Relaxed structures: P-3m1 MgAl2C2(0001) on P63mc ZnO(0001)B

4 cells of MgAl2C2(0001) on 4 of ZnO(0001)B, with [2-1-10] along [11-20]; the film is strained by −4.0% and −4.0% in the plane and +1.8% along its normal. The learned potential PET-MAD placed the film on the substrate, for up to three pairs of terminations. DFT then relaxed up to 6 Å on each side of the interface, with the rest of the substrate held and the rest of the film rigid, and the same atoms of each slab alone.

The interface (32 Al, 32 C, 16 Mg, 36 O and 36 Zn atoms), relaxed in r2SCAN+rVV10:
152
Lattice="6.4641 0 0 3.232 5.5981 0 0 0 60.48" pbc="T T F"
O 6.467 0.006 7.197
Zn 1.461 0.849 8.224
Zn 5.008 0.848 8.222
Zn 3.236 3.92 8.22
O 3.234 1.876 8.655
Zn 6.466 3.741 8.859
O 6.464 1.903 9.116
O 4.874 4.66 9.12
O 8.056 4.659 9.118
Zn 3.234 1.869 10.735
Zn 6.466 1.839 11.065
Zn 4.822 4.685 11.07
Zn 8.108 4.684 11.067
O 1.668 0.968 11.601
O 4.8 0.967 11.6
O 3.234 3.676 11.6
O 6.465 3.735 11.637
Zn 1.616 0.933 13.58
Zn 4.848 0.933 13.58
Zn 3.232 3.732 13.58
Zn 6.464 3.732 13.58
O 3.232 1.866 14.205
O 6.464 1.866 14.205
O 4.848 4.665 14.205
O 8.08 4.665 14.205
Zn 3.232 1.866 16.181
Zn 6.464 1.866 16.181
Zn 4.848 4.665 16.181
Zn 8.08 4.665 16.181
O 1.616 0.933 16.806
O 4.848 0.933 16.806
O 3.232 3.732 16.806
O 6.464 3.732 16.806
Zn 1.616 0.933 18.782
Zn 4.848 0.933 18.782
Zn 3.232 3.732 18.782
Zn 6.464 3.732 18.782
O 3.232 1.866 19.407
O 6.464 1.866 19.407
O 4.848 4.665 19.407
O 8.08 4.665 19.407
Zn 3.232 1.866 21.383
Zn 6.464 1.866 21.383
Zn 4.848 4.665 21.383
Zn 8.08 4.665 21.383
O 1.616 0.933 22.008
O 4.848 0.933 22.008
O 3.232 3.732 22.008
O 6.464 3.732 22.008
Zn 1.616 0.933 23.984
Zn 4.848 0.933 23.984
Zn 3.232 3.732 23.984
Zn 6.464 3.732 23.984
O 3.232 1.866 24.609
O 6.464 1.866 24.609
O 4.848 4.665 24.609
O 8.08 4.665 24.609
Zn 3.249 1.874 26.581
Zn 6.447 1.874 26.581
Zn 4.848 4.644 26.581
Zn 8.08 4.663 26.553
O 1.616 0.931 27.141
O 4.848 0.92 27.21
O 3.222 3.736 27.21
O 6.473 3.736 27.21
Zn 1.616 0.931 29.075
Zn 4.847 0.704 29.175
Zn 3.036 3.842 29.175
Zn 6.659 3.842 29.175
O 3.249 1.874 29.681
O 6.446 1.873 29.681
O 4.848 4.643 29.681
Al 3.231 1.863 31.494
Al 6.463 1.862 31.494
Al 4.846 4.663 31.494
Al 8.08 4.663 31.559
C 4.847 0.928 32.241
C 3.229 3.731 32.241
C 6.466 3.731 32.242
C 1.616 0.931 32.259
Mg 0.006 0.001 33.682
Mg 3.221 0.002 33.682
Mg 1.614 2.785 33.682
Mg 4.845 2.795 33.671
C 3.23 1.863 35.335
C 6.461 1.863 35.334
C 4.846 4.661 35.334
C 8.078 4.662 35.344
Al 1.615 0.93 35.782
Al 4.847 0.93 35.781
Al 3.231 3.729 35.781
Al 6.462 3.729 35.78
Al 3.228 1.862 37.579
Al 6.46 1.862 37.579
Al 4.845 4.661 37.579
Al 8.076 4.661 37.579
C 1.612 0.929 38.071
C 4.844 0.929 38.071
C 3.228 3.728 38.071
C 6.46 3.728 38.071
Mg 1.613 2.795 39.627
Mg 4.845 2.795 39.627
Mg 3.229 5.594 39.627
Mg 6.461 5.594 39.627
C 3.228 1.862 41.184
C 6.46 1.862 41.184
C 4.844 4.661 41.184
C 8.076 4.661 41.184
Al 1.612 0.929 41.675
Al 4.844 0.929 41.675
Al 3.228 3.728 41.675
Al 6.46 3.728 41.675
Al 3.228 1.862 43.442
Al 6.46 1.862 43.442
Al 4.845 4.661 43.442
Al 8.076 4.661 43.442
C 1.612 0.929 43.933
C 4.844 0.929 43.933
C 3.228 3.728 43.933
C 6.46 3.728 43.933
Mg 1.613 2.795 45.49
Mg 4.845 2.795 45.49
Mg 3.229 5.594 45.49
Mg 6.461 5.594 45.49
C 3.228 1.862 47.047
C 6.46 1.862 47.047
C 4.844 4.661 47.047
C 8.076 4.661 47.047
Al 1.612 0.929 47.538
Al 4.844 0.929 47.538
Al 3.228 3.728 47.538
Al 6.46 3.728 47.538
Al 3.227 1.862 49.314
Al 6.459 1.862 49.314
Al 4.843 4.661 49.314
Al 8.075 4.661 49.314
C 1.611 0.929 49.795
C 4.843 0.929 49.795
C 3.227 3.728 49.795
C 6.459 3.728 49.795
Mg 4.844 2.798 51.363
Mg 8.076 2.798 51.363
Mg 6.46 5.597 51.363
Mg 9.692 5.597 51.363
C 3.226 1.864 52.926
C 6.458 1.864 52.926
C 4.842 4.663 52.926
C 8.074 4.663 52.926
Al 1.61 0.931 53.411
Al 4.842 0.931 53.411
Al 3.226 3.73 53.411
Al 6.458 3.73 53.411

The strained slab of P-3m1 MgAl2C2(0001) alone (32 Al, 32 C and 16 Mg atoms), relaxed in r2SCAN+rVV10:
80
Lattice="6.4641 0 0 3.232 5.5981 0 0 0 35.84" pbc="T T F"
Al 3.23 1.864 7.077
Al 6.462 1.864 7.077
Al 4.846 4.663 7.077
Al 8.078 4.663 7.077
C 1.614 0.931 7.555
C 4.846 0.931 7.555
C 3.23 3.73 7.555
C 6.462 3.73 7.555
Mg 4.846 2.798 9.111
Mg 8.078 2.798 9.111
Mg 6.462 5.597 9.111
Mg 9.694 5.597 9.111
C 3.229 1.865 10.673
C 6.461 1.864 10.673
C 4.845 4.663 10.673
C 8.078 4.664 10.673
Al 1.613 0.932 11.161
Al 4.845 0.932 11.161
Al 3.229 3.731 11.162
Al 6.461 3.731 11.161
Al 3.23 1.865 12.941
Al 6.462 1.865 12.941
Al 4.846 4.665 12.941
Al 8.078 4.665 12.941
C 1.613 0.932 13.433
C 4.845 0.932 13.433
C 3.229 3.731 13.433
C 6.461 3.731 13.433
Mg 4.846 2.798 14.989
Mg 8.078 2.798 14.989
Mg 6.462 5.597 14.989
Mg 9.694 5.597 14.989
C 3.229 1.866 16.547
C 6.461 1.866 16.547
C 4.845 4.665 16.547
C 8.077 4.665 16.547
Al 1.613 0.932 17.038
Al 4.845 0.932 17.038
Al 3.229 3.731 17.038
Al 6.461 3.731 17.038
Al 3.23 1.865 18.804
Al 6.462 1.865 18.804
Al 4.846 4.665 18.804
Al 8.078 4.665 18.804
C 1.613 0.932 19.296
C 4.845 0.932 19.296
C 3.229 3.731 19.296
C 6.461 3.731 19.296
Mg 4.846 2.798 20.852
Mg 8.078 2.798 20.852
Mg 6.462 5.597 20.852
Mg 9.694 5.597 20.852
C 3.229 1.866 22.41
C 6.461 1.866 22.41
C 4.845 4.665 22.41
C 8.077 4.665 22.41
Al 1.613 0.932 22.901
Al 4.845 0.932 22.901
Al 3.229 3.731 22.901
Al 6.461 3.731 22.901
Al 3.228 1.866 24.676
Al 6.46 1.866 24.676
Al 4.844 4.665 24.676
Al 8.076 4.665 24.676
C 1.612 0.933 25.157
C 4.844 0.933 25.157
C 3.228 3.732 25.157
C 6.46 3.732 25.157
Mg 3.229 0.003 26.726
Mg 6.461 0.003 26.726
Mg 4.845 2.802 26.726
Mg 8.077 2.802 26.726
C 3.228 1.867 28.288
C 6.46 1.867 28.288
C 4.843 4.666 28.288
C 8.075 4.666 28.288
Al 1.611 0.935 28.773
Al 4.843 0.935 28.773
Al 3.227 3.734 28.773
Al 6.459 3.734 28.773

The interface (32 Al, 32 C, 16 Mg, 36 O and 36 Zn atoms), relaxed in r2SCAN+rVV10:
152
Lattice="6.4641 0 0 3.232 5.5981 0 0 0 60.48" pbc="T T F"
Zn 3.262 1.895 7.714
Zn 6.437 1.898 7.72
Zn 4.85 4.635 7.719
O 1.617 0.942 7.974
O 4.85 0.963 7.987
O 3.241 3.739 7.987
O 6.46 3.741 7.991
Zn 4.848 0.887 9.921
Zn 3.189 3.76 9.925
Zn 6.507 3.761 9.928
Zn 1.617 0.937 10.059
O 3.239 1.874 10.601
O 6.459 1.873 10.601
O 4.848 4.663 10.602
O 8.081 4.67 10.64
Zn 3.232 1.866 12.576
Zn 6.464 1.866 12.576
Zn 4.848 4.665 12.576
Zn 8.08 4.665 12.576
O 1.616 0.933 13.201
O 4.848 0.933 13.201
O 3.232 3.732 13.201
O 6.464 3.732 13.201
Zn 1.616 0.933 15.177
Zn 4.848 0.933 15.177
Zn 3.232 3.732 15.177
Zn 6.464 3.732 15.177
O 3.232 1.866 15.802
O 6.464 1.866 15.802
O 4.848 4.665 15.802
O 8.08 4.665 15.802
Zn 3.232 1.866 17.778
Zn 6.464 1.866 17.778
Zn 4.848 4.665 17.778
Zn 8.08 4.665 17.778
O 1.616 0.933 18.403
O 4.848 0.933 18.403
O 3.232 3.732 18.403
O 6.464 3.732 18.403
Zn 1.616 0.933 20.379
Zn 4.848 0.933 20.379
Zn 3.232 3.732 20.379
Zn 6.464 3.732 20.379
O 3.232 1.866 21.004
O 6.464 1.866 21.004
O 4.848 4.665 21.004
O 8.08 4.665 21.004
Zn 3.232 1.866 22.98
Zn 6.464 1.866 22.98
Zn 4.848 4.665 22.98
Zn 8.08 4.665 22.98
O 1.616 0.933 23.605
O 4.848 0.933 23.605
O 3.232 3.732 23.605
O 6.464 3.732 23.605
Zn 1.62 0.932 25.522
Zn 4.852 0.915 25.562
Zn 3.221 3.74 25.562
Zn 6.483 3.74 25.562
O 3.228 1.861 26.215
O 6.476 1.86 26.213
O 4.851 4.674 26.214
O 8.084 4.664 26.287
Zn 3.114 1.793 28.122
Zn 6.592 1.792 28.12
Zn 4.852 4.804 28.122
Zn 8.084 4.662 28.253
O 4.853 0.951 28.883
O 3.254 3.72 28.886
O 6.45 3.719 28.88
O 1.621 0.931 29.018
Zn 4.854 2.796 29.654
Al 1.62 0.93 30.956
Al 4.852 0.801 31.092
Al 3.125 3.793 31.09
Al 6.577 3.792 31.095
C 4.855 2.797 31.584
C 0.027 0.01 31.686
C 3.218 0.01 31.689
C 1.623 2.774 31.689
Mg 3.206 1.845 33.12
Mg 6.509 1.844 33.122
Mg 4.856 4.706 33.121
Mg 8.089 4.664 33.224
C 4.858 0.932 34.746
C 3.241 3.733 34.746
C 6.476 3.733 34.746
C 1.626 0.933 34.754
Al 0.015 0.003 35.224
Al 3.239 0.003 35.223
Al 1.627 2.795 35.223
Al 4.859 2.8 35.204
Al 1.626 0.933 37.005
Al 4.858 0.933 37.005
Al 3.242 3.732 37.005
Al 6.474 3.732 37.005
C 0.009 0 37.496
C 3.241 0 37.496
C 1.625 2.799 37.496
C 4.857 2.799 37.496
Mg 3.242 1.866 39.053
Mg 6.474 1.866 39.053
Mg 4.858 4.665 39.053
Mg 8.09 4.665 39.053
C 1.625 0.933 40.61
C 4.857 0.933 40.61
C 3.241 3.732 40.61
C 6.473 3.732 40.61
Al 0.009 0 41.101
Al 3.241 0 41.101
Al 1.625 2.799 41.101
Al 4.857 2.799 41.101
Al 1.626 0.933 42.867
Al 4.858 0.933 42.867
Al 3.242 3.732 42.867
Al 6.474 3.732 42.867
C 0.009 0 43.359
C 3.241 0 43.359
C 1.625 2.799 43.359
C 4.857 2.799 43.359
Mg 3.242 1.866 44.916
Mg 6.474 1.866 44.916
Mg 4.858 4.665 44.916
Mg 8.09 4.665 44.916
C 1.625 0.933 46.473
C 4.857 0.933 46.473
C 3.241 3.732 46.473
C 6.473 3.732 46.473
Al 0.009 0 46.964
Al 3.241 0 46.964
Al 1.625 2.799 46.964
Al 4.857 2.799 46.964
Al 1.624 0.933 48.739
Al 4.856 0.933 48.739
Al 3.24 3.732 48.739
Al 6.473 3.732 48.739
C 0.008 0 49.22
C 3.24 0 49.22
C 1.624 2.799 49.22
C 4.856 2.799 49.22
Mg 3.241 1.869 50.789
Mg 6.473 1.869 50.789
Mg 4.857 4.668 50.789
Mg 8.089 4.668 50.789
C 1.623 0.935 52.351
C 4.855 0.935 52.351
C 3.24 3.734 52.351
C 6.471 3.734 52.351
Al 0.007 0.002 52.837
Al 3.239 0.002 52.837
Al 1.623 2.801 52.837
Al 4.855 2.801 52.837
